Relaxed crystal structures

W54F (P-4m2), no spin, relaxed in r2SCAN:
{"group": "P-4m2", "cell": {"a": 9.542, "c": 9.559}, "sites": [["F", "1a", 0, 0, 0], ["W", "4j", 0.1888, 0, 0.0956], ["W", "4j", 0.1667, 0, 0.4187], ["W", "4j", 0.1688, 0, 0.7452], ["W", "8l", 0.1673, 0.3337, 0.0838], ["W", "8l", 0.1668, 0.3338, 0.4164], ["W", "8l", 0.1682, 0.3362, 0.747], ["W", "2g", 0, 0.5, 0.9162], ["W", "2g", 0, 0.5, 0.5812], ["W", "2g", 0, 0.5, 0.2495], ["W", "4k", 0.3338, 0.5, 0.9165], ["W", "4k", 0.3343, 0.5, 0.5819], ["W", "4k", 0.3334, 0.5, 0.2495]]}

W54B (P4/mmm), no spin, relaxed in r2SCAN:
{"group": "P4/mmm", "cell": {"a": 9.509, "c": 9.606}, "sites": [["B", "1a", 0, 0, 0], ["W", "2g", 0, 0, 0.2057], ["W", "1b", 0, 0, 0.5], ["W", "8s", 0.3336, 0, 0.1682], ["W", "4m", 0.3353, 0, 0.5], ["W", "8r", 0.3337, 0.3337, 0.1664], ["W", "4k", 0.3351, 0.3351, 0.5], ["W", "4j", 0.165, 0.165, 0], ["W", "8r", 0.1709, 0.1709, 0.3371], ["W", "4n", 0.1663, 0.5, 0], ["W", "8t", 0.1672, 0.5, 0.3327], ["W", "1c", 0.5, 0.5, 0], ["W", "2h", 0.5, 0.5, 0.3323]]}

NbW5 (Cmmm), relaxed in revTPSS:
{"group": "Cmmm", "cell": {"a": 4.483, "b": 9.517, "c": 4.483}, "sites": [["Nb", "2a", 0, 0, 0], ["W", "2c", 0.5, 0, 0.5], ["W", "4i", 0, 0.3318, 0], ["W", "4j", 0, 0.1678, 0.5]]}
